Relaxed structures from a DFT study of interstitial H in amorphous In-Ga oxide (In:Ga = 1:1)

They can include metastable forms and reference structures, such as a clean host or a free molecule. Learned potentials proposed many of the starting structures, and made any amorphous part.

A periodic cell (Ga36HIn36O108, charge +1), relaxed in HSE06:
181
Lattice="13.1439 0 0 0 13.1439 0 0 0 13.1439" pbc="T T T"
Ga 3.706 6.508 0.01
In 10.322 7.392 0.095
O 3.779 12.844 0.144
O 5.737 7.578 0.189
Ga 12.613 9.856 0.431
O 12.688 0.897 0.501
Ga 5.356 3.494 0.533
O 13.136 4.122 0.537
In 2.875 10.782 0.461
Ga 8.001 0.328 0.623
O 9.419 5.51 0.552
In 7.364 6.331 0.642
O 12.083 6.5 0.805
In 7.977 10.13 0.754
O 11.552 11.431 0.822
O 8.657 8.144 1.04
Ga 8.276 3.148 1.085
In 11.173 4.336 1.092
O 6.908 4.362 1.064
In 0.901 2.393 1.34
O 3.368 7.596 1.439
O 7.381 1.677 1.73
O 1.41 11.527 1.694
O 7.945 12.004 1.769
Ga 11.886 13.01 1.821
In 3.738 0.85 1.874
O 9.882 3.015 1.932
O 4.696 2.679 1.987
In 5.279 8.471 2.028
H 1.519 12.471 1.996
O 12.577 9.143 2.122
O 4.262 10.504 2.137
O 10.253 0.385 2.599
O 1.826 0.829 2.563
O 6.905 9.665 2.609
O 6.785 6.868 2.676
In 12.28 7.22 2.837
O 1.818 3.567 2.91
O 12.466 2.3 3.021
O 5.321 0.321 3.077
In 6.114 11.595 3.063
O 11.511 5.122 3.213
In 8.462 8.213 3.242
O 9.684 9.98 3.173
Ga 6.076 2.101 3.339
O 4.12 5.444 3.291
In 0.397 10.605 3.323
In 2.679 7.1 3.354
O 12.702 12.507 3.389
Ga 10.575 2.072 3.475
O 0.794 6.328 3.639
O 1.974 9.123 3.625
In 9.346 11.969 3.602
O 6.746 3.884 3.677
Ga 5.964 5.524 3.666
Ga 3.322 3.892 3.882
In 0.185 4.305 3.934
O 10.468 7.416 3.94
Ga 3.595 10.139 3.854
O 4.456 8.326 3.996
In 0.597 1.021 4.358
O 4.483 2.648 4.555
O 9.731 3.439 4.64
Ga 10.219 5.464 4.564
O 8.407 5.651 4.826
O 5.131 10.789 4.845
O 2.478 11.298 4.842
O 7.518 11.993 4.777
O 7.302 1.79 4.856
In 10.677 9.42 4.958
O 12.75 9.63 5.006
Ga 7.901 3.657 5.131
O 10.877 1.235 5.189
O 8.261 8.644 5.284
O 5.772 6.109 5.415
O 10.394 11.49 5.378
O 2.366 4.46 5.475
O 12.948 3.07 5.564
O 2.79 7.389 5.707
Ga 4.648 7.533 5.728
In 1.536 9.37 5.734
Ga 6.984 0.331 5.861
O 2.15 1.484 5.928
In 6.896 10.165 5.869
Ga 11.39 12.849 6.048
Ga 3.995 1.751 6.05
O 0.092 13.018 6.08
O 5.126 0.303 6.195
O 10.904 5.185 6.263
In 7.546 6.84 6.278
In 10.985 2.952 6.46
In 3.822 11.744 6.459
Ga 2.417 5.88 6.687
O 5.914 8.39 6.732
In 1.335 3.256 6.938
O 7.271 4.164 6.915
O 10.741 8.758 6.967
O 2.759 10.109 7.237
O 0.857 8.292 7.389
O 7.765 13.101 7.524
Ga 1.073 0.317 7.593
O 9.261 2.279 7.552
O 4.015 5.878 7.584
O 4.114 2.61 7.711
O 1.091 5.199 7.749
O 5.475 11.179 7.666
O 11.004 0.047 7.834
O 7.809 9.989 7.755
Ga 12.31 8.506 7.877
In 5.364 4.328 7.969
O 8.699 7.091 8.022
Ga 9.233 8.922 8.004
O 2.907 13.052 8.09
In 10.611 5.528 8.237
O 0.722 1.968 8.42
O 11.639 3.678 8.44
Ga 9.332 0.549 8.504
Ga 8.206 3.457 8.452
Ga 2.338 8.839 8.53
Ga 6.454 12.402 8.633
In 5.864 9.383 8.688
O 0.444 12.21 8.808
O 12.065 6.865 8.899
O 4.097 8.38 8.933
Ga 3.985 1.191 9.109
O 5.984 6.058 9.315
O 11.966 9.651 9.269
In 11.633 11.746 9.287
O 5.791 0.785 9.374
O 9.075 4.801 9.426
Ga 4.015 6.587 9.441
O 6.675 3.351 9.493
Ga 0.606 5.9 9.472
O 2.049 7.067 9.535
O 9.539 11.968 9.558
Ga 12.724 2.839 9.654
O 9.252 9.037 9.866
In 2.121 11.756 9.936
In 7.847 7.032 10.031
O 1.72 9.768 9.982
O 8.985 1.54 10.114
O 3.852 4.823 10.131
O 6.75 11.278 10.095
O 0.617 4.249 10.422
Ga 8.507 10.701 10.391
O 3.066 2.025 10.466
O 6.505 8.582 10.513
In 11.399 8.192 10.616
O 3.865 12.69 10.614
O 11.962 1.565 10.791
In 6.992 1.694 10.957
In 5.755 4.667 11.022
O 9.932 6.807 11.211
O 0.032 6.941 11.315
In 1.843 8.275 11.417
O 11.851 12.021 11.358
In 2.554 3.857 11.46
Ga 10.116 1.912 11.641
In 9.295 4.742 11.581
O 3.828 7.514 11.565
O 1.405 12.92 11.593
O 7.431 5.768 11.69
In 5.392 11.841 11.828
Ga 12.864 0.347 11.881
Ga 2.94 0.795 11.894
Ga 5.29 8.801 11.941
O 3.915 10.169 11.936
O 5.547 2.775 12
O 10.888 3.585 12.095
O 9.036 10.781 12.199
O 6.849 0.109 12.34
O 8.425 2.811 12.353
O 11.355 9.043 12.504
Ga 10.454 11.871 12.513
O 2.066 5.675 12.629
O 9.717 0.425 12.833
Ga 0.259 5.74 12.79
O 4.578 4.954 12.879
O 1.182 9.591 12.913
O 6.238 10.22 12.869
O 2.419 2.298 12.986

A periodic cell (Ga36HIn36O108, charge -1), relaxed in r2SCAN:
181
Lattice="13.1439 0 0 0 13.1439 0 0 0 13.1439" pbc="T T T"
O 3.798 12.806 0.15
In 10.451 7.477 0.15
O 5.681 7.561 0.183
Ga 12.75 9.981 0.331
O 0.049 4.078 0.379
In 2.71 10.816 0.434
Ga 5.319 3.52 0.545
Ga 8.001 0.39 0.647
O 12.725 0.894 0.56
O 9.454 5.553 0.588
In 7.415 6.393 0.64
In 8.026 10.171 0.828
O 12.109 6.406 0.868
O 8.685 8.18 1.038
O 11.384 11.413 0.962
Ga 8.241 3.232 1.085
O 6.854 4.429 1.065
In 11.273 4.282 1.195
O 0.888 11.236 1.32
In 0.904 2.426 1.384
O 3.322 7.666 1.385
O 7.337 1.739 1.728
In 3.752 0.856 1.833
O 7.963 12.074 1.81
O 12.465 8.988 1.892
Ga 12.027 12.929 1.871
O 4.661 2.729 2.022
O 9.804 3.071 1.954
In 5.226 8.574 1.983
O 4.167 10.577 2.131
O 10.39 0.416 2.617
O 1.889 0.934 2.603
O 6.752 6.921 2.651
O 6.865 9.7 2.65
O 12.325 2.681 2.776
O 1.859 3.747 2.785
In 12.235 7.263 2.972
O 5.329 0.352 3.079
In 0.218 10.404 3.131
In 6.121 11.634 3.091
O 4.171 5.429 3.211
O 9.607 10.001 3.181
Ga 6.097 2.114 3.342
O 11.512 5.227 3.297
In 2.718 7.043 3.279
In 8.408 8.189 3.255
Ga 10.626 2.125 3.462
O 12.77 12.376 3.496
Ga 6.004 5.54 3.642
In 9.414 12.02 3.6
O 6.769 3.887 3.66
O 0.828 6.392 3.722
O 1.962 9.261 3.653
Ga 3.38 3.842 3.775
In 0.198 4.295 3.919
O 10.314 7.402 3.946
Ga 3.546 10.259 3.882
O 4.382 8.363 3.968
In 1.288 0.212 4.439
O 4.548 2.647 4.556
O 9.72 3.465 4.636
Ga 10.157 5.484 4.58
O 12.59 9.072 4.642
O 2.648 11.756 4.672
O 8.321 5.661 4.793
O 7.545 12.003 4.793
O 7.32 1.802 4.879
O 5.116 10.794 4.865
In 10.518 9.369 5.015
Ga 7.901 3.672 5.144
O 10.863 1.254 5.196
O 8.262 8.641 5.325
O 2.453 4.328 5.426
O 5.734 6.145 5.371
O 10.493 11.496 5.353
O 12.849 3.244 5.603
In 1.306 8.864 5.609
O 2.77 7.242 5.654
Ga 4.623 7.58 5.694
Ga 7.027 0.338 5.888
O 2.271 1.407 5.939
In 6.898 10.165 5.867
Ga 11.456 12.89 6.044
Ga 4.088 1.762 6.067
O 5.18 0.29 6.238
O 0.166 12.969 6.201
O 10.721 5.203 6.319
In 7.506 6.777 6.344
In 10.951 2.985 6.477
In 3.799 11.736 6.487
Ga 2.504 5.713 6.654
O 5.899 8.403 6.718
In 1.308 3.143 6.842
O 2.725 9.911 6.819
O 7.271 4.245 6.941
H 12.768 10.706 6.906
O 10.735 8.84 7.037
O 9.188 2.292 7.53
O 0.703 8.243 7.477
O 7.779 13.067 7.548
O 4.073 5.88 7.563
O 4.126 2.575 7.747
O 1.141 5.096 7.689
Ga 12.41 9.406 7.695
O 5.395 11.181 7.749
O 11.011 0.09 7.845
Ga 1.054 0.262 7.764
O 7.786 10.036 7.771
O 8.68 7.137 8.047
Ga 9.227 8.961 8.042
In 5.346 4.307 8.051
O 2.896 12.963 8.145
In 10.637 5.578 8.294
Ga 2.339 8.821 8.335
O 0.729 1.959 8.429
Ga 9.324 0.59 8.505
Ga 8.227 3.513 8.484
O 11.59 3.64 8.483
In 5.876 9.369 8.704
Ga 6.44 12.403 8.66
O 4.079 8.39 8.836
O 12.107 6.737 9.031
Ga 3.98 1.157 9.15
O 0.442 12.293 9.076
O 6.009 6.118 9.338
O 5.813 0.821 9.368
Ga 0.596 5.849 9.361
Ga 4.039 6.604 9.439
O 11.905 9.788 9.399
In 11.597 11.874 9.423
O 6.69 3.376 9.526
O 9.068 4.846 9.476
O 2.076 6.995 9.451
O 9.504 12.05 9.623
Ga 12.733 2.839 9.669
O 1.769 9.739 9.805
O 9.189 9.072 9.898
O 8.999 1.6 10.114
O 3.904 4.787 10.078
In 7.905 7.092 10.086
O 6.74 11.31 10.146
In 2.17 11.691 10.087
O 0.661 4.231 10.391
Ga 8.5 10.735 10.434
O 3.015 2.022 10.466
In 11.527 8.132 10.569
O 6.501 8.625 10.55
O 3.905 12.741 10.634
O 11.996 1.523 10.801
In 7 1.719 10.978
In 5.787 4.704 11.051
O 9.947 6.866 11.253
In 1.863 8.182 11.261
O 0.068 6.946 11.365
In 2.571 3.884 11.468
O 3.893 7.498 11.463
O 11.868 12.021 11.509
In 9.362 4.806 11.64
Ga 10.116 1.942 11.655
O 7.449 5.807 11.718
O 1.455 12.871 11.734
Ga 12.906 0.351 11.947
Ga 2.965 0.82 11.925
Ga 5.28 8.833 11.947
O 3.919 10.216 11.919
In 5.4 11.841 11.903
O 5.516 2.772 12.018
O 10.915 3.567 12.111
O 8.998 10.845 12.239
O 6.845 0.136 12.376
O 8.398 2.867 12.356
O 11.422 9.12 12.431
O 2.104 5.73 12.597
Ga 10.425 11.91 12.618
O 1.24 9.517 12.657
O 9.689 0.483 12.85
O 4.537 4.951 12.848
Ga 0.285 5.763 12.806
O 2.499 2.292 13.044
O 6.223 10.201 12.985
Ga 3.743 6.558 13.116

A periodic cell (Ga36HIn36O108, charge -1), relaxed in HSE06:
181
Lattice="13.1439 0 0 0 13.1439 0 0 0 13.1439" pbc="T T T"
In 10.444 7.481 0.138
O 3.77 12.819 0.147
O 5.742 7.649 0.199
O 0.017 4.081 0.402
Ga 12.769 9.966 0.351
In 2.721 10.812 0.439
Ga 7.983 0.374 0.64
O 12.743 0.883 0.569
Ga 5.366 3.559 0.558
O 9.462 5.579 0.57
In 7.401 6.394 0.637
In 7.996 10.162 0.793
O 12.111 6.423 0.869
O 11.424 11.418 0.94
O 8.694 8.191 1.035
Ga 8.272 3.205 1.078
O 6.92 4.425 1.101
In 11.252 4.31 1.177
O 0.923 11.199 1.345
In 0.902 2.434 1.388
O 3.337 7.631 1.404
O 7.366 1.729 1.735
In 3.759 0.864 1.824
O 7.97 12.053 1.797
O 9.834 3.067 1.948
O 12.477 8.987 1.917
Ga 12.043 12.922 1.877
O 4.685 2.718 1.991
In 5.226 8.553 2.006
O 4.169 10.553 2.132
O 10.414 0.399 2.639
O 1.914 0.963 2.613
O 6.864 9.702 2.626
O 6.764 6.918 2.66
O 12.344 2.671 2.794
O 1.854 3.759 2.79
O 5.345 0.335 3.031
In 12.225 7.259 2.97
In 0.232 10.393 3.147
In 6.124 11.624 3.084
In 8.423 8.205 3.233
O 9.617 9.997 3.204
Ga 6.095 2.104 3.335
O 11.499 5.232 3.295
O 4.169 5.427 3.257
In 2.716 7.028 3.284
Ga 10.648 2.122 3.462
O 12.81 12.365 3.482
In 9.41 12.009 3.589
O 6.733 3.88 3.696
Ga 6.01 5.546 3.661
O 0.823 6.401 3.712
O 1.965 9.261 3.683
Ga 3.372 3.836 3.787
In 0.183 4.3 3.891
Ga 3.545 10.262 3.881
O 10.316 7.405 3.954
O 4.368 8.354 3.965
In 1.308 0.202 4.43
O 4.513 2.594 4.523
O 9.71 3.46 4.632
Ga 10.148 5.481 4.586
O 12.595 9.087 4.667
O 2.674 11.766 4.676
O 8.315 5.648 4.804
O 7.544 11.997 4.782
O 7.306 1.788 4.875
O 5.126 10.781 4.857
In 10.529 9.378 5.021
Ga 7.891 3.659 5.148
O 10.893 1.273 5.202
O 8.246 8.638 5.296
O 10.5 11.507 5.329
O 2.471 4.3 5.442
O 5.747 6.167 5.386
O 12.822 3.326 5.602
In 1.305 8.837 5.617
O 2.783 7.227 5.681
Ga 4.627 7.595 5.681
In 6.904 10.157 5.839
Ga 7.01 0.326 5.88
O 2.252 1.413 5.941
Ga 11.454 12.894 6.042
Ga 4.072 1.752 6.063
O 5.163 0.275 6.222
O 0.166 12.97 6.18
O 10.67 5.205 6.34
In 7.519 6.808 6.319
In 10.935 2.994 6.464
In 3.799 11.723 6.49
Ga 2.538 5.681 6.656
O 5.887 8.428 6.702
In 1.27 3.144 6.818
O 2.721 9.902 6.802
O 7.266 4.195 6.943
H 12.72 10.72 6.939
O 10.697 8.859 7.044
O 0.691 8.261 7.484
O 7.756 13.083 7.547
O 9.21 2.286 7.551
O 4.084 5.812 7.591
Ga 1.046 0.262 7.742
O 4.163 2.554 7.742
O 1.166 5.084 7.685
Ga 12.381 9.396 7.702
O 7.754 10.052 7.74
O 10.999 0.061 7.84
O 5.352 11.197 7.792
O 8.616 7.162 8.049
Ga 9.187 8.974 8.05
In 5.38 4.276 8.053
O 2.883 12.964 8.135
In 10.674 5.549 8.312
Ga 2.344 8.821 8.321
O 0.724 1.957 8.406
Ga 9.32 0.577 8.506
Ga 8.239 3.508 8.486
O 11.607 3.629 8.458
In 5.85 9.375 8.679
Ga 6.434 12.408 8.666
O 4.074 8.359 8.809
O 0.423 12.288 9.047
Ga 3.977 1.148 9.14
O 12.131 6.701 9.065
Ga 0.631 5.832 9.349
O 5.8 0.814 9.396
O 5.992 6.098 9.359
Ga 4.035 6.579 9.424
O 11.882 9.753 9.414
In 11.588 11.846 9.411
O 6.706 3.385 9.535
O 9.094 4.841 9.462
O 2.08 7 9.45
O 9.504 12.031 9.6
Ga 12.732 2.826 9.651
O 1.802 9.76 9.786
O 9.113 9.08 9.896
O 8.983 1.578 10.122
O 3.887 4.801 10.148
In 7.874 7.128 10.083
In 2.143 11.717 10.062
O 6.743 11.332 10.151
O 0.659 4.217 10.37
Ga 8.489 10.752 10.447
O 3.016 2.004 10.457
O 6.439 8.626 10.519
In 11.594 8.098 10.6
O 3.876 12.73 10.632
O 11.995 1.555 10.814
In 6.987 1.738 10.985
In 5.789 4.731 11.062
O 9.976 6.881 11.242
In 1.885 8.232 11.239
In 2.529 3.841 11.434
O 0.14 6.946 11.4
O 3.863 7.519 11.509
O 11.837 12.059 11.482
In 9.362 4.833 11.627
Ga 10.092 1.951 11.654
O 7.47 5.835 11.707
O 1.427 12.883 11.699
Ga 12.888 0.367 11.946
Ga 2.936 0.811 11.921
O 3.916 10.225 11.942
In 5.384 11.865 11.877
O 5.527 2.823 12.025
Ga 5.275 8.858 11.957
O 10.884 3.579 12.107
O 9.015 10.846 12.242
O 8.396 2.873 12.349
O 6.812 0.164 12.379
O 11.453 9.097 12.443
O 1.242 9.534 12.644
Ga 10.429 11.921 12.624
O 2.131 5.607 12.663
Ga 0.312 5.76 12.84
O 9.675 0.485 12.852
O 4.702 5.067 12.917
O 6.24 10.259 12.925
O 2.456 2.293 13.014
Ga 3.704 6.542 13.116

A periodic cell (Ga36HIn36O108, charge -1), relaxed in r2SCAN:
181
Lattice="13.1439 0 0 0 13.1439 0 0 0 13.1439" pbc="T T T"
In 10.421 7.418 0.196
O 5.686 7.521 0.165
O 3.779 12.755 0.17
O 0.099 4.045 0.376
Ga 12.78 9.944 0.43
O 12.697 0.896 0.533
Ga 5.327 3.496 0.485
In 2.745 10.717 0.468
Ga 7.982 0.374 0.629
O 9.458 5.499 0.597
In 7.415 6.363 0.659
O 12.147 6.39 0.785
In 8.074 10.12 0.924
O 11.409 11.414 0.95
Ga 8.248 3.219 1.083
O 6.84 4.403 1.061
O 8.694 8.108 1.122
In 11.301 4.216 1.171
O 0.927 11.211 1.31
In 0.923 2.38 1.412
O 3.37 7.604 1.422
O 7.365 1.724 1.738
In 3.767 0.861 1.828
O 7.933 12.065 1.804
Ga 11.981 12.957 1.859
O 4.733 2.7 1.975
O 9.811 3.047 1.953
In 5.27 8.511 2.021
O 12.489 9.033 2.041
O 4.199 10.53 2.147
O 10.354 0.419 2.63
O 1.902 0.868 2.586
O 6.681 6.897 2.616
O 6.882 9.659 2.725
O 12.333 2.655 2.783
In 12.354 7.169 2.841
O 1.856 3.683 2.857
O 5.342 0.327 3.07
O 9.572 9.993 3.125
In 6.104 11.6 3.08
O 11.534 5.197 3.223
In 0.319 10.495 3.187
Ga 6.104 2.103 3.321
O 4.181 5.402 3.277
In 2.75 7.048 3.348
In 8.475 8.052 3.357
Ga 10.627 2.126 3.465
O 12.767 12.454 3.461
O 1.997 9.186 3.624
In 9.35 12.012 3.576
O 6.836 3.874 3.731
Ga 6.026 5.512 3.656
O 0.861 6.328 3.734
Ga 3.359 3.853 3.862
Ga 3.593 10.186 3.89
In 0.19 4.247 3.969
O 10.613 7.52 3.99
O 4.44 8.339 4.034
In 1.29 0.201 4.445
O 8.464 6.066 4.43
O 4.497 2.558 4.488
Ga 10.232 5.554 4.537
O 9.766 3.536 4.63
O 2.54 11.603 4.702
O 7.507 11.987 4.806
O 7.363 1.732 4.863
In 10.631 9.459 4.944
O 12.728 9.614 4.948
O 5.089 10.822 4.9
O 10.888 1.318 5.207
Ga 7.979 3.511 5.167
O 10.419 11.55 5.335
O 5.828 6.117 5.39
O 8.368 8.696 5.39
O 2.517 4.35 5.534
O 12.945 3.23 5.694
O 2.772 7.306 5.673
In 1.442 9.126 5.662
Ga 4.659 7.482 5.788
In 6.899 10.128 5.844
Ga 6.994 0.304 5.909
O 2.276 1.346 5.899
Ga 11.428 12.913 6.012
Ga 4.088 1.835 6.112
O 0.135 12.852 6.194
O 5.156 0.342 6.295
O 10.869 5.297 6.256
In 7.637 6.705 6.283
In 11.009 3.042 6.494
In 3.789 11.788 6.494
H 5.686 3.361 6.611
Ga 2.418 5.808 6.696
O 5.942 8.386 6.738
O 7.899 4.53 6.761
In 1.441 3.106 6.954
O 10.756 8.922 7.003
O 2.727 10.027 7.013
O 0.825 8.228 7.41
O 9.225 2.299 7.548
O 4.038 5.983 7.561
O 7.744 13.103 7.583
O 10.987 0.035 7.827
Ga 0.961 0.21 7.765
O 3.637 2.505 7.836
O 1.11 5.107 7.753
O 7.775 10.074 7.783
O 5.377 11.21 7.766
Ga 12.286 8.537 7.918
In 5.065 4.187 8.043
O 8.753 7.154 8.039
Ga 9.21 8.998 7.988
In 10.535 5.607 8.23
O 2.799 12.907 8.184
O 0.6 1.905 8.426
Ga 8.222 3.595 8.387
Ga 2.351 8.845 8.443
Ga 9.325 0.581 8.505
O 11.574 3.739 8.528
In 5.885 9.392 8.692
Ga 6.389 12.443 8.681
O 12.041 6.886 8.864
O 4.096 8.43 8.885
O 0.376 12.177 9.028
Ga 3.838 1.098 9.197
O 5.704 0.865 9.339
O 12.014 9.666 9.334
O 6.684 3.401 9.404
Ga 0.58 5.854 9.43
O 6.01 6.17 9.366
In 11.55 11.733 9.356
O 9.047 4.875 9.499
Ga 4.079 6.64 9.453
O 2.074 7.002 9.477
O 9.491 11.993 9.611
Ga 12.691 2.844 9.69
O 9.262 9.087 9.867
O 1.752 9.69 9.939
O 3.917 4.75 9.994
O 8.988 1.542 10.13
In 7.904 7.085 10.073
In 2.12 11.666 10.065
O 6.725 11.361 10.171
O 0.653 4.213 10.434
O 2.939 1.994 10.544
Ga 8.463 10.71 10.455
O 6.585 8.691 10.553
In 11.409 8.206 10.661
O 3.859 12.708 10.656
O 11.947 1.518 10.802
In 6.989 1.713 10.907
In 5.819 4.711 10.978
O 13.096 6.829 11.204
O 9.918 6.867 11.287
In 1.86 8.073 11.333
O 3.953 7.469 11.437
In 2.628 3.874 11.495
O 11.826 11.979 11.452
In 9.351 4.777 11.643
Ga 10.104 1.91 11.661
O 7.451 5.797 11.729
O 1.399 12.848 11.707
Ga 12.849 0.314 11.922
O 5.546 2.805 11.936
In 5.394 11.823 11.943
Ga 2.914 0.763 11.975
Ga 5.339 8.824 11.955
O 3.957 10.172 11.962
O 10.918 3.553 12.12
O 8.997 10.774 12.262
O 6.805 0.168 12.368
O 8.402 2.847 12.351
O 2.075 5.857 12.482
O 11.436 9.081 12.544
Ga 10.418 11.862 12.606
Ga 0.257 5.679 12.69
O 9.68 0.441 12.849
O 4.435 4.88 12.787
O 1.257 9.328 12.801
O 6.277 10.177 13.023
O 2.545 2.258 13.113
Ga 3.791 6.556 13.112

A periodic cell (Ga36HIn36O108, charge -1), relaxed in HSE06:
181
Lattice="13.1439 0 0 0 13.1439 0 0 0 13.1439" pbc="T T T"
In 10.416 7.424 0.193
O 5.707 7.561 0.17
O 3.755 12.772 0.163
O 0.069 4.06 0.402
Ga 12.798 9.929 0.44
O 12.713 0.893 0.543
Ga 5.357 3.513 0.486
In 2.756 10.71 0.473
Ga 7.968 0.359 0.627
O 9.465 5.52 0.591
In 7.413 6.367 0.661
O 12.145 6.412 0.79
In 8.036 10.113 0.887
O 11.438 11.417 0.937
Ga 8.264 3.201 1.075
O 6.876 4.402 1.07
O 8.699 8.121 1.123
In 11.282 4.233 1.163
O 0.955 11.176 1.323
In 0.925 2.396 1.414
O 3.382 7.575 1.436
O 7.386 1.715 1.742
In 3.774 0.852 1.829
O 7.949 12.044 1.797
O 4.752 2.677 1.946
O 9.827 3.043 1.947
Ga 11.999 12.951 1.862
In 5.269 8.496 2.031
O 12.509 9.026 2.05
O 4.2 10.513 2.146
O 1.922 0.901 2.592
O 6.683 6.893 2.613
O 10.382 0.4 2.657
O 6.881 9.658 2.698
O 12.344 2.654 2.792
In 12.346 7.17 2.845
O 1.854 3.699 2.866
O 5.36 0.308 3.036
In 6.117 11.588 3.085
O 11.529 5.202 3.221
O 9.582 9.979 3.175
In 0.326 10.48 3.194
Ga 6.101 2.095 3.312
O 4.179 5.399 3.312
In 2.75 7.036 3.348
In 8.489 8.058 3.355
O 12.812 12.44 3.443
Ga 10.644 2.124 3.465
In 9.36 11.994 3.573
O 6.815 3.869 3.743
Ga 6.03 5.515 3.663
O 0.86 6.34 3.722
O 2.005 9.195 3.652
Ga 3.353 3.847 3.878
In 0.178 4.254 3.944
Ga 3.596 10.199 3.89
O 10.625 7.52 4.005
O 4.426 8.337 4.021
In 1.31 0.193 4.435
O 8.47 6.074 4.412
O 4.481 2.529 4.47
Ga 10.229 5.554 4.537
O 9.756 3.533 4.622
O 2.59 11.64 4.697
O 7.516 11.978 4.803
O 7.346 1.724 4.862
O 12.736 9.6 4.949
O 5.111 10.803 4.895
In 10.646 9.456 4.963
O 10.907 1.34 5.217
Ga 7.972 3.497 5.159
O 10.443 11.556 5.319
O 5.847 6.149 5.385
O 8.352 8.671 5.385
O 2.542 4.323 5.556
O 12.918 3.309 5.692
O 2.793 7.282 5.691
In 1.43 9.066 5.661
Ga 4.673 7.51 5.755
In 6.913 10.11 5.828
Ga 6.98 0.293 5.902
O 2.251 1.367 5.885
Ga 11.426 12.926 6.016
Ga 4.067 1.817 6.101
O 0.132 12.87 6.178
O 5.141 0.325 6.277
O 10.807 5.3 6.275
In 7.658 6.686 6.272
In 10.991 3.06 6.488
In 3.794 11.766 6.499
H 5.677 3.363 6.61
O 7.885 4.517 6.744
Ga 2.466 5.776 6.71
O 5.919 8.413 6.73
In 1.403 3.108 6.93
O 10.74 8.929 7.022
O 2.73 9.998 6.97
O 0.807 8.247 7.43
O 9.23 2.307 7.567
O 4.062 5.931 7.594
O 7.727 13.114 7.58
O 10.972 0.02 7.826
Ga 0.951 0.208 7.751
O 3.641 2.466 7.834
O 1.137 5.103 7.753
O 7.754 10.074 7.763
O 5.343 11.22 7.809
Ga 12.268 8.535 7.939
O 8.725 7.152 8.043
Ga 9.182 8.992 7.995
In 5.039 4.125 8.068
O 2.78 12.897 8.173
In 10.547 5.601 8.252
O 0.595 1.905 8.407
Ga 8.214 3.609 8.377
Ga 2.359 8.851 8.426
Ga 9.316 0.58 8.503
O 11.583 3.741 8.511
In 5.865 9.392 8.673
Ga 6.389 12.445 8.688
O 12.051 6.875 8.879
O 4.09 8.415 8.876
O 0.355 12.167 9.002
Ga 3.831 1.076 9.197
O 5.697 0.857 9.361
O 6.681 3.412 9.398
Ga 0.606 5.844 9.426
O 6.009 6.195 9.422
Ga 4.088 6.627 9.447
O 11.982 9.651 9.36
In 11.538 11.728 9.358
O 9.06 4.864 9.496
O 2.08 7.003 9.48
O 9.488 11.973 9.59
Ga 12.69 2.845 9.674
O 9.204 9.079 9.868
O 1.772 9.71 9.916
O 3.926 4.743 10.018
O 8.97 1.516 10.141
In 7.884 7.125 10.085
In 2.088 11.687 10.053
O 6.736 11.388 10.182
O 0.657 4.207 10.415
O 2.958 1.99 10.544
O 6.542 8.713 10.536
Ga 8.457 10.717 10.46
In 11.458 8.178 10.689
O 3.83 12.698 10.651
O 11.942 1.55 10.809
In 6.982 1.716 10.91
In 5.835 4.729 10.986
O 13.14 6.833 11.223
O 9.942 6.876 11.286
In 1.874 8.109 11.306
O 11.8 12.018 11.44
In 2.621 3.862 11.481
O 3.926 7.488 11.465
In 9.351 4.796 11.639
Ga 10.084 1.918 11.662
O 7.472 5.822 11.731
O 1.373 12.874 11.675
Ga 12.831 0.34 11.923
O 5.575 2.834 11.936
In 5.378 11.84 11.921
Ga 2.889 0.769 11.974
Ga 5.327 8.841 11.958
O 3.952 10.186 11.978
O 10.892 3.561 12.125
O 8.402 2.854 12.345
O 9.009 10.775 12.264
O 6.78 0.181 12.376
O 2.092 5.78 12.51
O 11.453 9.069 12.554
Ga 10.42 11.869 12.617
Ga 0.274 5.691 12.722
O 4.503 4.917 12.8
O 1.264 9.329 12.786
O 9.667 0.443 12.854
O 6.274 10.214 12.983
O 2.506 2.278 13.085
Ga 3.775 6.549 13.11
